Relaxed structures from a DFT study of Si at the coincidence interface of Mo(110) with Ti(0001)

They can include metastable forms and reference structures, such as a clean host or a free molecule. Learned potentials proposed many of the starting structures, and made any amorphous part.

A slab (Mo90SiTi56, net moment 12.9 μB), relaxed in r2SCAN with the first 29 atoms held:
147
Lattice="0 7.7175 0 -13.6428 0 0 0 0 33.23" pbc="T T F"
Ti -8.291 3.054 13.339
Ti -9.329 5.986 13.331
Ti -7.268 0.128 13.408
Ti -10.351 1.197 13.42
Ti -13.25 1.734 13.438
Ti -2.464 1.994 13.427
Ti -5.329 2.305 13.435
Ti -11.328 4.028 13.448
Ti -0.557 4.403 13.429
Ti -3.414 4.654 13.423
Ti -6.286 5.035 13.434
Ti -1.513 7.059 13.43
Ti -4.371 7.33 13.424
Ti -12.299 6.763 13.455
Mo -11.559 0.61 15.735
Mo -0.627 0.633 15.671
Mo -8.83 0.688 15.682
Mo -3.367 0.73 15.662
Mo -6.092 0.772 15.713
Mo -12.452 3.169 15.702
Mo -9.736 3.237 15.693
Mo -1.538 3.235 15.662
Mo -7.003 3.317 15.715
Mo -4.283 3.332 15.669
Mo -13.357 5.752 15.683
Mo -10.648 5.784 15.722
Mo -2.453 5.841 15.659
Mo -7.922 5.859 15.689
Mo -5.194 5.923 15.683
Si -10.349 4.889 4.994
Ti -11.516 2.229 6.445
Ti -12.547 4.85 6.431
Ti -7.931 6.266 6.43
Ti -2.873 0.368 6.47
Ti -5.784 0.836 6.522
Ti -0.881 2.615 6.527
Ti -3.818 3.093 6.455
Ti -6.781 3.568 6.5
Ti -1.922 5.361 6.499
Ti -13.537 7.566 6.531
Ti -8.69 1.395 6.605
Ti -4.898 5.829 6.561
Ti -10.659 6.981 6.571
Ti -9.602 4.183 7.147
Ti -7.287 0.255 8.713
Ti -13.2 1.528 8.682
Ti -2.498 2.046 8.672
Ti -5.349 2.561 8.672
Ti -0.585 4.338 8.686
Ti -3.486 4.748 8.684
Ti -6.538 5.267 8.686
Ti -1.533 7.048 8.678
Ti -4.407 7.511 8.7
Ti -10.378 1.117 8.753
Ti -12.254 6.488 8.76
Ti -8.165 2.97 8.933
Ti -11.499 3.75 8.902
Ti -9.324 6.146 8.966
Ti -2.875 0.37 11.103
Ti -5.744 0.81 11.099
Ti -0.933 2.661 11.102
Ti -3.814 3.064 11.109
Ti -6.611 3.512 11.132
Ti -9.705 4.126 11.051
Ti -1.93 5.383 11.105
Ti -4.801 5.782 11.092
Ti -7.583 6.233 11.147
Ti -0.008 7.635 11.132
Ti -8.66 1.207 11.156
Ti -11.701 2.091 11.161
Ti -12.686 4.907 11.161
Ti -10.786 7.045 11.166
Mo -10.629 1.949 17.925
Mo -13.37 1.957 17.889
Mo -7.923 1.991 17.934
Mo -5.19 1.994 17.886
Mo -2.457 1.976 17.866
Mo -11.543 4.519 17.911
Mo -8.824 4.548 17.944
Mo -0.636 4.533 17.875
Mo -6.104 4.572 17.895
Mo -3.369 4.557 17.866
Mo -12.459 7.097 17.902
Mo -9.724 7.104 17.941
Mo -7.016 7.144 17.914
Mo -4.279 7.134 17.874
Mo -1.547 7.112 17.869
Mo -11.558 0.685 20.131
Mo -8.821 0.688 20.137
Mo -6.088 0.691 20.123
Mo -3.365 0.694 20.108
Mo -0.643 0.682 20.112
Mo -12.466 3.253 20.123
Mo -9.736 3.262 20.138
Mo -6.996 3.261 20.131
Mo -4.273 3.269 20.111
Mo -1.551 3.259 20.108
Mo -13.375 5.824 20.117
Mo -10.649 5.833 20.136
Mo -7.907 5.832 20.135
Mo -5.181 5.84 20.115
Mo -2.458 5.835 20.106
Mo -2.457 1.975 22.345
Mo -3.365 4.547 22.345
Mo -0.642 4.547 22.347
Mo -4.273 7.12 22.347
Mo -1.55 7.12 22.346
Mo -13.376 1.975 22.35
Mo -10.644 1.974 22.361
Mo -7.912 1.975 22.36
Mo -5.181 1.975 22.352
Mo -11.555 4.546 22.359
Mo -8.822 4.547 22.36
Mo -6.091 4.548 22.356
Mo -12.466 7.119 22.355
Mo -9.733 7.119 22.361
Mo -7.002 7.12 22.359
Mo -11.556 0.689 24.595
Mo -8.823 0.688 24.599
Mo -6.09 0.688 24.594
Mo -3.365 0.689 24.588
Mo -0.641 0.689 24.589
Mo -12.466 3.262 24.593
Mo -9.734 3.261 24.598
Mo -7.001 3.261 24.596
Mo -4.273 3.261 24.59
Mo -1.549 3.261 24.587
Mo -13.375 5.834 24.591
Mo -10.646 5.834 24.597
Mo -7.912 5.834 24.598
Mo -5.182 5.833 24.592
Mo -2.457 5.834 24.587
Mo -13.375 1.978 26.718
Mo -10.646 1.978 26.72
Mo -7.912 1.972 26.719
Mo -5.182 1.972 26.718
Mo -2.457 1.975 26.718
Mo -8.823 4.547 26.719
Mo -6.091 4.544 26.719
Mo -3.364 4.545 26.718
Mo -11.556 4.55 26.719
Mo -0.642 4.55 26.718
Mo -12.466 7.123 26.719
Mo -9.734 7.122 26.719
Mo -7.001 7.116 26.719
Mo -4.272 7.117 26.718
Mo -1.549 7.121 26.718

A slab (Mo90SiTi56, net moment 12.6 μB), relaxed in r2SCAN with the first 29 atoms held:
147
Lattice="0 7.7175 0 -13.6428 0 0 0 0 33.23" pbc="T T F"
Ti -8.291 3.054 13.339
Ti -9.329 5.986 13.331
Ti -7.268 0.128 13.408
Ti -10.351 1.197 13.42
Ti -13.25 1.734 13.438
Ti -2.464 1.994 13.427
Ti -5.329 2.305 13.435
Ti -11.328 4.028 13.448
Ti -0.557 4.403 13.429
Ti -3.414 4.654 13.423
Ti -6.286 5.035 13.434
Ti -1.513 7.059 13.43
Ti -4.371 7.33 13.424
Ti -12.299 6.763 13.455
Mo -11.559 0.61 15.735
Mo -0.627 0.633 15.671
Mo -8.83 0.688 15.682
Mo -3.367 0.73 15.662
Mo -6.092 0.772 15.713
Mo -12.452 3.169 15.702
Mo -9.736 3.237 15.693
Mo -1.538 3.235 15.662
Mo -7.003 3.317 15.715
Mo -4.283 3.332 15.669
Mo -13.357 5.752 15.683
Mo -10.648 5.784 15.722
Mo -2.453 5.841 15.659
Mo -7.922 5.859 15.689
Mo -5.194 5.923 15.683
Si -10.216 5.998 4.965
Ti -3.827 3.111 6.45
Ti -12.429 4.917 6.385
Ti -7.926 6.337 6.411
Ti -2.897 0.386 6.476
Ti -8.784 1.392 6.511
Ti -0.874 2.555 6.529
Ti -6.762 3.602 6.494
Ti -1.831 5.354 6.526
Ti -4.805 5.855 6.482
Ti -13.522 7.564 6.487
Ti -5.853 0.825 6.574
Ti -11.648 2.129 6.616
Ti -9.647 4.172 6.67
Ti -10.649 7.033 7.092
Ti -6.387 5.34 8.638
Ti -7.498 0.295 8.708
Ti -13.217 1.486 8.747
Ti -2.518 2.064 8.674
Ti -5.383 2.569 8.672
Ti -0.513 4.251 8.661
Ti -3.479 4.77 8.666
Ti -1.569 7.082 8.672
Ti -4.442 7.501 8.7
Ti -8.229 3.048 8.767
Ti -11.362 3.882 8.798
Ti -10.3 1.225 8.917
Ti -12.487 6.479 8.866
Ti -9.19 5.813 8.995
Ti -2.891 0.376 11.105
Ti -5.761 0.806 11.086
Ti -0.972 2.653 11.114
Ti -3.84 3.073 11.104
Ti -6.672 3.544 11.097
Ti -9.685 4.031 11.149
Ti -1.903 5.382 11.086
Ti -4.776 5.78 11.104
Ti -7.563 6.249 11.143
Ti -10.756 7.002 11.059
Ti -8.609 1.256 11.17
Ti -11.741 2.13 11.172
Ti -12.667 4.875 11.155
Ti -0.027 7.643 11.153
Mo -10.629 1.949 17.925
Mo -13.37 1.957 17.888
Mo -7.923 1.991 17.934
Mo -5.19 1.994 17.885
Mo -2.458 1.976 17.867
Mo -11.543 4.519 17.91
Mo -8.825 4.548 17.944
Mo -0.636 4.532 17.875
Mo -6.104 4.572 17.895
Mo -3.369 4.557 17.866
Mo -12.46 7.097 17.903
Mo -9.724 7.103 17.941
Mo -7.016 7.144 17.914
Mo -4.279 7.134 17.875
Mo -1.547 7.112 17.869
Mo -11.558 0.685 20.131
Mo -8.821 0.688 20.137
Mo -6.088 0.691 20.124
Mo -3.365 0.694 20.108
Mo -0.643 0.682 20.112
Mo -12.466 3.253 20.123
Mo -9.736 3.263 20.138
Mo -6.996 3.261 20.131
Mo -4.273 3.27 20.111
Mo -1.551 3.259 20.108
Mo -13.375 5.824 20.117
Mo -10.649 5.833 20.136
Mo -7.907 5.832 20.136
Mo -5.181 5.84 20.115
Mo -2.458 5.835 20.106
Mo -2.457 1.975 22.346
Mo -3.365 4.547 22.345
Mo -0.642 4.547 22.347
Mo -4.273 7.12 22.347
Mo -1.55 7.12 22.346
Mo -13.376 1.975 22.35
Mo -10.644 1.974 22.361
Mo -7.912 1.975 22.36
Mo -5.181 1.975 22.352
Mo -11.555 4.546 22.36
Mo -8.823 4.547 22.36
Mo -6.091 4.548 22.356
Mo -12.466 7.12 22.355
Mo -9.733 7.119 22.361
Mo -7.002 7.12 22.359
Mo -11.556 0.689 24.595
Mo -8.823 0.688 24.599
Mo -6.091 0.688 24.594
Mo -3.365 0.689 24.588
Mo -0.641 0.689 24.589
Mo -12.466 3.262 24.593
Mo -9.735 3.261 24.599
Mo -7.001 3.261 24.596
Mo -4.273 3.261 24.59
Mo -1.549 3.261 24.587
Mo -13.375 5.834 24.591
Mo -10.646 5.834 24.597
Mo -7.912 5.834 24.598
Mo -5.182 5.833 24.592
Mo -2.457 5.834 24.587
Mo -13.376 1.978 26.719
Mo -10.646 1.978 26.72
Mo -7.912 1.972 26.72
Mo -5.182 1.971 26.718
Mo -2.457 1.975 26.718
Mo -8.823 4.547 26.719
Mo -6.091 4.544 26.719
Mo -3.364 4.546 26.718
Mo -11.556 4.55 26.72
Mo -0.641 4.55 26.718
Mo -12.466 7.123 26.719
Mo -9.735 7.122 26.72
Mo -7.001 7.116 26.72
Mo -4.272 7.117 26.718
Mo -1.549 7.121 26.718

A slab (Mo90SiTi56, net moment 12.7 μB), relaxed in r2SCAN with the first 29 atoms held:
147
Lattice="0 7.7175 0 -13.6428 0 0 0 0 33.23" pbc="T T F"
Ti -8.291 3.054 13.339
Ti -9.329 5.986 13.331
Ti -7.268 0.128 13.408
Ti -10.351 1.197 13.42
Ti -13.25 1.734 13.438
Ti -2.464 1.994 13.427
Ti -5.329 2.305 13.435
Ti -11.328 4.028 13.448
Ti -0.557 4.403 13.429
Ti -3.414 4.654 13.423
Ti -6.286 5.035 13.434
Ti -1.513 7.059 13.43
Ti -4.371 7.33 13.424
Ti -12.299 6.763 13.455
Mo -11.559 0.61 15.735
Mo -0.627 0.633 15.671
Mo -8.83 0.688 15.682
Mo -3.367 0.73 15.662
Mo -6.092 0.772 15.713
Mo -12.452 3.169 15.702
Mo -9.736 3.237 15.693
Mo -1.538 3.235 15.662
Mo -7.003 3.317 15.715
Mo -4.283 3.332 15.669
Mo -13.357 5.752 15.683
Mo -10.648 5.784 15.722
Mo -2.453 5.841 15.659
Mo -7.922 5.859 15.689
Mo -5.194 5.923 15.683
Si -9.198 3.323 4.978
Ti -11.444 2.155 6.42
Ti -6.918 3.562 6.383
Ti -2.852 0.363 6.456
Ti -5.781 0.838 6.486
Ti -0.844 2.605 6.54
Ti -3.82 3.107 6.476
Ti -12.55 4.804 6.505
Ti -1.913 5.352 6.486
Ti -7.82 6.295 6.49
Ti -13.538 7.52 6.534
Ti -8.68 1.395 6.601
Ti -4.869 5.792 6.561
Ti -10.656 7.077 6.633
Ti -9.692 4.267 7.125
Ti -5.39 2.576 8.632
Ti -7.274 0.281 8.729
Ti -13.179 1.495 8.674
Ti -2.501 2.027 8.668
Ti -0.598 4.337 8.692
Ti -3.468 4.754 8.7
Ti -6.503 5.245 8.691
Ti -1.543 7.037 8.679
Ti -4.412 7.527 8.676
Ti -10.356 1.13 8.812
Ti -12.24 6.458 8.753
Ti -11.517 3.722 8.898
Ti -9.315 6.155 8.942
Ti -8.196 3.018 8.959
Ti -2.876 0.364 11.101
Ti -5.737 0.814 11.093
Ti -0.937 2.653 11.095
Ti -3.817 3.06 11.103
Ti -6.598 3.514 11.118
Ti -9.725 4.135 11.052
Ti -1.927 5.379 11.11
Ti -4.799 5.791 11.092
Ti -7.588 6.223 11.146
Ti -0.002 7.63 11.13
Ti -8.655 1.209 11.153
Ti -11.71 2.094 11.165
Ti -12.687 4.902 11.174
Ti -10.777 7.04 11.173
Mo -10.629 1.949 17.925
Mo -13.371 1.957 17.889
Mo -7.923 1.991 17.935
Mo -5.19 1.994 17.886
Mo -2.458 1.976 17.866
Mo -11.543 4.519 17.911
Mo -8.824 4.548 17.944
Mo -0.636 4.532 17.875
Mo -6.104 4.572 17.896
Mo -3.369 4.557 17.867
Mo -12.459 7.097 17.902
Mo -9.724 7.103 17.941
Mo -7.016 7.144 17.914
Mo -4.279 7.134 17.874
Mo -1.548 7.112 17.869
Mo -11.558 0.684 20.131
Mo -8.821 0.688 20.137
Mo -6.088 0.691 20.124
Mo -3.365 0.693 20.108
Mo -0.643 0.682 20.112
Mo -12.466 3.253 20.123
Mo -9.736 3.262 20.139
Mo -6.996 3.261 20.131
Mo -4.273 3.269 20.111
Mo -1.551 3.259 20.108
Mo -13.375 5.824 20.117
Mo -10.649 5.833 20.136
Mo -7.907 5.831 20.136
Mo -5.181 5.84 20.116
Mo -2.458 5.835 20.106
Mo -2.457 1.975 22.346
Mo -3.365 4.547 22.345
Mo -0.642 4.547 22.347
Mo -4.273 7.12 22.347
Mo -1.55 7.119 22.346
Mo -13.376 1.975 22.35
Mo -10.644 1.973 22.361
Mo -7.912 1.975 22.36
Mo -5.181 1.975 22.352
Mo -11.555 4.546 22.36
Mo -8.823 4.547 22.36
Mo -6.091 4.548 22.356
Mo -12.466 7.119 22.355
Mo -9.733 7.119 22.361
Mo -7.002 7.12 22.359
Mo -11.556 0.689 24.595
Mo -8.823 0.688 24.599
Mo -6.09 0.688 24.594
Mo -3.365 0.688 24.588
Mo -0.641 0.688 24.589
Mo -12.466 3.262 24.593
Mo -9.734 3.261 24.599
Mo -7.001 3.261 24.596
Mo -4.273 3.261 24.59
Mo -1.549 3.261 24.587
Mo -13.375 5.834 24.591
Mo -10.646 5.834 24.597
Mo -7.912 5.833 24.598
Mo -5.182 5.833 24.592
Mo -2.457 5.834 24.587
Mo -13.375 1.978 26.719
Mo -10.646 1.978 26.72
Mo -7.912 1.972 26.719
Mo -5.182 1.971 26.718
Mo -2.457 1.975 26.718
Mo -8.824 4.547 26.719
Mo -6.091 4.544 26.719
Mo -3.364 4.545 26.718
Mo -11.556 4.55 26.72
Mo -0.641 4.55 26.718
Mo -12.466 7.123 26.719
Mo -9.734 7.121 26.719
Mo -7.001 7.116 26.719
Mo -4.272 7.117 26.718
Mo -1.549 7.121 26.718

A slab (Mo90SiTi56, net moment 12.7 μB), relaxed in r2SCAN with the first 29 atoms held:
147
Lattice="0 7.7175 0 -13.6428 0 0 0 0 33.23" pbc="T T F"
Ti -8.291 3.054 13.339
Ti -9.329 5.986 13.331
Ti -7.268 0.128 13.408
Ti -10.351 1.197 13.42
Ti -13.25 1.734 13.438
Ti -2.464 1.994 13.427
Ti -5.329 2.305 13.435
Ti -11.328 4.028 13.448
Ti -0.557 4.403 13.429
Ti -3.414 4.654 13.423
Ti -6.286 5.035 13.434
Ti -1.513 7.059 13.43
Ti -4.371 7.33 13.424
Ti -12.299 6.763 13.455
Mo -11.559 0.61 15.735
Mo -0.627 0.633 15.671
Mo -8.83 0.688 15.682
Mo -3.367 0.73 15.662
Mo -6.092 0.772 15.713
Mo -12.452 3.169 15.702
Mo -9.736 3.237 15.693
Mo -1.538 3.235 15.662
Mo -7.003 3.317 15.715
Mo -4.283 3.332 15.669
Mo -13.357 5.752 15.683
Mo -10.648 5.784 15.722
Mo -2.453 5.841 15.659
Mo -7.922 5.859 15.689
Mo -5.194 5.923 15.683
Si -4.788 3.556 4.856
Ti -5.674 1.079 6.321
Ti -1.986 5.228 6.408
Ti -4.813 5.76 6.43
Ti -2.819 0.312 6.491
Ti -11.59 2.008 6.537
Ti -0.862 2.52 6.483
Ti -6.781 3.655 6.462
Ti -9.701 4.231 6.54
Ti -7.664 6.399 6.535
Ti -10.626 6.973 6.547
Ti -13.543 7.526 6.543
Ti -8.694 1.457 6.562
Ti -12.654 4.784 6.58
Ti -3.769 3.076 6.964
Ti -4.495 7.621 8.61
Ti -7.316 0.356 8.659
Ti -10.296 0.958 8.748
Ti -13.179 1.533 8.723
Ti -8.382 3.173 8.731
Ti -11.285 3.72 8.73
Ti -0.661 4.225 8.684
Ti -6.324 5.278 8.722
Ti -9.291 5.915 8.723
Ti -12.225 6.479 8.742
Ti -1.468 6.935 8.674
Ti -2.34 1.913 8.809
Ti -5.583 2.525 8.824
Ti -3.43 4.963 8.83
Ti -3.835 3.071 11.005
Ti -2.887 0.304 11.085
Ti -5.761 0.783 11.088
Ti -8.642 1.315 11.134
Ti -0.91 2.64 11.122
Ti -6.722 3.555 11.109
Ti -9.697 4.157 11.142
Ti -12.637 4.861 11.144
Ti -1.867 5.368 11.116
Ti -4.82 5.816 11.108
Ti -7.659 6.274 11.123
Ti -13.612 7.632 11.129
Ti -11.636 2.084 11.159
Ti -10.689 6.995 11.152
Mo -13.369 1.959 17.889
Mo -10.628 1.951 17.925
Mo -7.922 1.992 17.935
Mo -5.189 1.994 17.886
Mo -2.457 1.978 17.867
Mo -11.541 4.52 17.909
Mo -8.824 4.55 17.943
Mo -0.635 4.534 17.875
Mo -6.103 4.573 17.895
Mo -3.367 4.559 17.867
Mo -12.458 7.098 17.902
Mo -9.723 7.105 17.941
Mo -7.015 7.145 17.913
Mo -4.278 7.135 17.875
Mo -1.546 7.114 17.869
Mo -11.557 0.687 20.131
Mo -8.819 0.69 20.137
Mo -6.087 0.694 20.124
Mo -3.363 0.696 20.108
Mo -0.641 0.685 20.112
Mo -12.465 3.255 20.123
Mo -9.734 3.265 20.139
Mo -6.994 3.263 20.131
Mo -4.272 3.272 20.111
Mo -1.549 3.261 20.108
Mo -13.374 5.826 20.117
Mo -10.647 5.836 20.136
Mo -7.905 5.834 20.136
Mo -5.179 5.843 20.115
Mo -2.456 5.837 20.106
Mo -2.455 1.978 22.345
Mo -3.362 4.551 22.345
Mo -0.639 4.551 22.347
Mo -4.271 7.123 22.347
Mo -1.548 7.123 22.346
Mo -13.373 1.978 22.35
Mo -10.642 1.977 22.362
Mo -7.91 1.978 22.36
Mo -5.179 1.978 22.352
Mo -11.553 4.549 22.36
Mo -8.82 4.55 22.36
Mo -6.089 4.551 22.356
Mo -12.464 7.123 22.355
Mo -9.731 7.122 22.361
Mo -6.999 7.124 22.359
Mo -11.554 0.693 24.595
Mo -8.82 0.692 24.599
Mo -6.088 0.691 24.594
Mo -3.362 0.692 24.588
Mo -0.638 0.692 24.589
Mo -12.463 3.266 24.593
Mo -9.732 3.264 24.598
Mo -6.998 3.264 24.596
Mo -4.271 3.264 24.59
Mo -1.547 3.265 24.587
Mo -13.372 5.837 24.591
Mo -10.643 5.837 24.597
Mo -7.909 5.837 24.598
Mo -5.179 5.836 24.592
Mo -2.454 5.837 24.587
Mo -13.373 1.982 26.719
Mo -10.643 1.982 26.72
Mo -7.909 1.976 26.719
Mo -5.179 1.976 26.718
Mo -2.454 1.979 26.718
Mo -6.088 4.548 26.719
Mo -3.361 4.55 26.718
Mo -11.553 4.554 26.72
Mo -8.821 4.551 26.719
Mo -0.639 4.554 26.718
Mo -12.463 7.127 26.719
Mo -9.732 7.126 26.719
Mo -6.998 7.121 26.719
Mo -4.269 7.121 26.718
Mo -1.546 7.126 26.718

A slab (Mo90SiTi56, net moment 12.7 μB), relaxed in r2SCAN with the first 29 atoms held:
147
Lattice="0 7.7175 0 -13.6428 0 0 0 0 33.23" pbc="T T F"
Ti -8.291 3.054 13.339
Ti -9.329 5.986 13.331
Ti -7.268 0.128 13.408
Ti -10.351 1.197 13.42
Ti -13.25 1.734 13.438
Ti -2.464 1.994 13.427
Ti -5.329 2.305 13.435
Ti -11.328 4.028 13.448
Ti -0.557 4.403 13.429
Ti -3.414 4.654 13.423
Ti -6.286 5.035 13.434
Ti -1.513 7.059 13.43
Ti -4.371 7.33 13.424
Ti -12.299 6.763 13.455
Mo -11.559 0.61 15.735
Mo -0.627 0.633 15.671
Mo -8.83 0.688 15.682
Mo -3.367 0.73 15.662
Mo -6.092 0.772 15.713
Mo -12.452 3.169 15.702
Mo -9.736 3.237 15.693
Mo -1.538 3.235 15.662
Mo -7.003 3.317 15.715
Mo -4.283 3.332 15.669
Mo -13.357 5.752 15.683
Mo -10.648 5.784 15.722
Mo -2.453 5.841 15.659
Mo -7.922 5.859 15.689
Mo -5.194 5.923 15.683
Si -1.02 5.935 4.878
Ti -2.68 0.214 6.369
Ti -12.704 4.889 6.431
Ti -5.734 0.792 6.531
Ti -8.686 1.443 6.544
Ti -0.881 2.703 6.451
Ti -3.855 3.014 6.459
Ti -9.649 4.245 6.549
Ti -4.772 5.791 6.452
Ti -7.728 6.384 6.486
Ti -13.545 7.603 6.455
Ti -11.603 2.107 6.566
Ti -6.716 3.604 6.572
Ti -10.643 6.992 6.615
Ti -1.94 5.281 6.982
Ti -2.465 2.073 8.619
Ti -4.289 7.459 8.64
Ti -7.369 0.339 8.703
Ti -13.2 1.522 8.712
Ti -5.407 2.474 8.714
Ti -8.358 3.127 8.733
Ti -11.261 3.815 8.71
Ti -6.401 5.373 8.682
Ti -12.309 6.484 8.735
Ti -10.303 1.004 8.759
Ti -3.66 4.661 8.807
Ti -9.28 5.92 8.755
Ti -1.443 7.148 8.846
Ti -0.416 4.176 8.857
Ti -1.93 5.356 11.013
Ti -2.901 0.382 11.088
Ti -5.757 0.77 11.101
Ti -8.644 1.316 11.147
Ti -0.968 2.579 11.104
Ti -3.846 3.039 11.116
Ti -6.677 3.536 11.087
Ti -9.675 4.137 11.144
Ti -12.595 4.883 11.148
Ti -4.822 5.795 11.107
Ti -7.658 6.264 11.13
Ti -10.698 7.006 11.145
Ti -13.561 7.626 11.138
Ti -11.676 2.128 11.15
Mo -10.629 1.949 17.925
Mo -13.37 1.958 17.888
Mo -7.923 1.991 17.935
Mo -5.19 1.994 17.885
Mo -2.458 1.976 17.867
Mo -11.542 4.519 17.909
Mo -8.825 4.548 17.943
Mo -0.636 4.533 17.875
Mo -6.104 4.573 17.895
Mo -3.369 4.557 17.867
Mo -12.459 7.097 17.902
Mo -9.724 7.103 17.941
Mo -7.016 7.144 17.913
Mo -4.278 7.135 17.874
Mo -1.547 7.113 17.87
Mo -11.558 0.685 20.131
Mo -8.821 0.688 20.137
Mo -6.088 0.692 20.123
Mo -3.365 0.694 20.108
Mo -0.642 0.682 20.113
Mo -12.466 3.253 20.123
Mo -9.736 3.263 20.139
Mo -6.996 3.261 20.131
Mo -4.273 3.27 20.111
Mo -1.551 3.259 20.108
Mo -13.375 5.824 20.117
Mo -10.649 5.834 20.137
Mo -7.907 5.832 20.136
Mo -5.181 5.841 20.115
Mo -2.457 5.835 20.106
Mo -2.457 1.975 22.346
Mo -3.364 4.548 22.345
Mo -0.641 4.548 22.347
Mo -4.273 7.12 22.347
Mo -1.55 7.12 22.346
Mo -13.375 1.975 22.35
Mo -10.644 1.974 22.362
Mo -7.912 1.975 22.36
Mo -5.181 1.975 22.352
Mo -11.555 4.547 22.36
Mo -8.822 4.547 22.36
Mo -6.091 4.548 22.356
Mo -12.466 7.12 22.355
Mo -9.733 7.119 22.361
Mo -7.001 7.121 22.359
Mo -11.556 0.689 24.595
Mo -8.823 0.689 24.599
Mo -6.09 0.688 24.594
Mo -3.365 0.689 24.588
Mo -0.64 0.689 24.589
Mo -12.466 3.262 24.593
Mo -9.734 3.261 24.599
Mo -7 3.261 24.596
Mo -4.273 3.261 24.59
Mo -1.549 3.261 24.587
Mo -13.374 5.834 24.591
Mo -10.645 5.834 24.597
Mo -7.911 5.834 24.598
Mo -5.181 5.833 24.592
Mo -2.457 5.834 24.587
Mo -13.375 1.978 26.719
Mo -10.645 1.978 26.72
Mo -7.912 1.973 26.72
Mo -5.181 1.972 26.718
Mo -2.457 1.975 26.718
Mo -8.823 4.547 26.719
Mo -6.091 4.544 26.719
Mo -3.364 4.546 26.718
Mo -11.556 4.55 26.72
Mo -0.641 4.55 26.718
Mo -12.466 7.123 26.719
Mo -9.734 7.122 26.719
Mo -7.001 7.117 26.719
Mo -4.272 7.117 26.718
Mo -1.549 7.122 26.718
